Relaxed structures: SrPt5Sb

One point defect at a time was put into SrPt5Sb: Sr vacancy (18-fold site); Sb-on-Pt antisite (site 2 of 5). The perfect cell has 42 atoms. Its lattice was held, and the atoms relaxed.

A neutral Sr vacancy (18-fold site) in SrPt5Sb (P-1), 42-atom cell, relaxed in r2SCAN:
{"group": "P-1", "cell": {"a": 9.265, "b": 9.458, "c": 10.755, "alpha": 98.82, "beta": 97.22, "gamma": 119.15}, "sites": [["Pt", "2i", 0.016, 0.2987, 0.0656], ["Pt", "2i", 0.0792, 0.046, 0.7095], ["Pt", "2i", 0.0931, 0.6161, 0.7254], ["Pt", "2i", 0.1374, 0.2832, 0.3], ["Pt", "2i", 0.1649, 0.5052, 0.5095], ["Pt", "2i", 0.1709, 0.1731, 0.5089], ["Pt", "2i", 0.2001, 0.3917, 0.7281], ["Pt", "2i", 0.237, 0.605, 0.2714], ["Pt", "2i", 0.253, 0.0693, 0.3017], ["Pt", "2i", 0.2607, 0.2679, 0.936], ["Pt", "2i", 0.319, 0.0368, 0.0687], ["Pt", "2i", 0.4247, 0.2764, 0.7343], ["Pt", "2i", 0.4256, 0.7209, 0.7222], ["Pt", "2i", 0.4584, 0.9414, 0.2716], ["Pt", "2i", 0.4922, 0.8248, 0.4877], ["Sb", "2i", 0.0742, 0.7486, 0.1785], ["Sb", "2i", 0.2678, 0.9467, 0.8243], ["Sb", "2i", 0.384, 0.394, 0.1782], ["Sr", "1h", 0.5, 0.5, 0.5], ["Sr", "2i", 0.1705, 0.8345, 0.5012], ["Sr", "2i", 0.3291, 0.6644, 0.9976]]}

A neutral Sr vacancy (18-fold site) in SrPt5Sb (P-1), 42-atom cell, relaxed in PBEsol:
{"group": "P-1", "cell": {"a": 9.219, "b": 9.303, "c": 10.738, "alpha": 73.44, "beta": 83.02, "gamma": 61.28}, "sites": [["Pt", "2i", 0.0031, 0.8266, 0.5087], ["Pt", "2i", 0.0074, 0.7292, 0.935], ["Pt", "2i", 0.0317, 0.0479, 0.2917], ["Pt", "2i", 0.1478, 0.7177, 0.2997], ["Pt", "2i", 0.1521, 0.2722, 0.2686], ["Pt", "2i", 0.1807, 0.0714, 0.6984], ["Pt", "2i", 0.1884, 0.6065, 0.7274], ["Pt", "2i", 0.2828, 0.0321, 0.9315], ["Pt", "2i", 0.2839, 0.6995, 0.0667], ["Pt", "2i", 0.2991, 0.2758, 0.7225], ["Pt", "2i", 0.3345, 0.1751, 0.4895], ["Pt", "2i", 0.3397, 0.493, 0.5081], ["Pt", "2i", 0.3652, 0.3968, 0.2714], ["Pt", "2i", 0.4801, 0.6122, 0.2765], ["Pt", "2i", 0.4859, 0.0591, 0.2741], ["Sb", "2i", 0.0058, 0.6075, 0.1785], ["Sb", "2i", 0.3203, 0.9469, 0.1767], ["Sb", "2i", 0.3288, 0.7442, 0.8223], ["Sr", "1g", 0, 0.5, 0.5], ["Sr", "2i", 0.3346, 0.8345, 0.4999], ["Sr", "2i", 0.3361, 0.3343, 0.9981]]}

A neutral Sb-on-Pt antisite (site 2 of 5) in SrPt5Sb (P-1), 42-atom cell, relaxed in r2SCAN:
42
Lattice="-0.127 -9.4573 -0.0007 8.1568 4.8369 -0.0898 2.6035 1.6136 10.31" pbc="T T T"
Pt 7.928 1.831 0.588
Pt 2.392 -7.731 0.655
Sb 5.075 -2.998 0.81
Sb 8.054 -1.425 1.753
Sb 5.416 3.134 1.8
Sb 2.487 -1.492 1.893
Pt 1.348 -3.684 2.832
Pt 6.783 -3.553 2.802
Pt 6.802 0.661 2.845
Pt 4.103 1.104 2.806
Pt 4.04 -4.209 2.898
Pt 4.986 -1.413 2.908
Pt 1.397 0.626 2.942
Pt 7.797 3.312 2.895
Pt 2.263 -6.243 2.96
Sr 8.014 -1.472 4.983
Pt 2.533 -4.622 5.111
Pt 7.902 -4.562 5.062
Pt 5.336 -3.13 5.143
Pt 5.303 0.135 5.094
Pt 8.1 1.608 5.12
Sr 5.399 3.221 5.118
Sr 2.615 -1.539 5.156
Pt 2.758 1.542 5.172
Pt 2.876 -6.305 7.313
Pt 9.247 -3.625 7.257
Pt 5.662 -1.538 7.313
Pt 8.377 3.223 7.276
Pt 6.504 -4.123 7.417
Pt 3.815 -3.624 7.365
Pt 9.288 0.674 7.375
Pt 6.584 1.125 7.378
Pt 3.917 0.574 7.471
Sb 8.115 -1.493 8.178
Sb 2.618 -1.51 8.439
Sb 5.375 3.233 8.419
Pt 2.667 -4.855 9.616
Pt 8.231 4.759 9.561
Pt 5.507 -0.074 9.673
Sr 5.107 -3.144 10.242
Sr 8 1.782 10.21
Sr 2.657 1.593 10.273

A neutral Sb-on-Pt antisite (site 2 of 5) in SrPt5Sb (P-1), 42-atom cell, relaxed in PBEsol:
42
Lattice="-0.0487 -9.44 -0.0643 7.9919 4.7622 -0.019 2.5985 1.6586 10.2862" pbc="T T T"
Pt 2.525 -7.697 0.62
Pt 7.908 1.794 0.641
Sb 5.096 -2.991 0.794
Sb 7.956 -1.462 1.778
Sb 5.313 3.131 1.846
Sb 2.481 -1.481 1.876
Pt 1.396 -3.683 2.843
Pt 6.729 -3.618 2.816
Pt 6.72 0.656 2.837
Pt 2.332 -6.226 2.922
Pt 4.041 -4.177 2.881
Pt 4.968 -1.436 2.922
Pt 1.397 0.658 2.901
Pt 4.064 1.07 2.864
Pt 7.704 3.255 2.951
Pt 7.903 -4.589 5.044
Sr 7.92 -1.509 4.984
Pt 2.564 -4.604 5.087
Pt 5.273 -3.131 5.111
Sr 2.614 -1.524 5.132
Pt 5.298 0.138 5.096
Sr 5.308 3.212 5.145
Pt 2.665 1.561 5.166
Pt 7.948 1.559 5.153
Pt 2.879 -6.271 7.258
Pt 6.46 -4.099 7.336
Pt 9.155 -3.678 7.276
Pt 3.813 -3.64 7.333
Pt 5.56 -1.532 7.282
Pt 8.216 3.191 7.311
Pt 3.853 0.608 7.399
Pt 9.151 0.651 7.389
Pt 6.495 1.078 7.412
Sb 8.003 -1.542 8.17
Sb 2.634 -1.51 8.4
Sb 5.317 3.223 8.425
Pt 2.682 -4.812 9.555
Pt 5.32 -0.059 9.622
Pt 8.017 4.734 9.585
Sr 5.13 -3.102 10.192
Sr 2.65 1.649 10.249
Sr 7.92 1.785 10.225
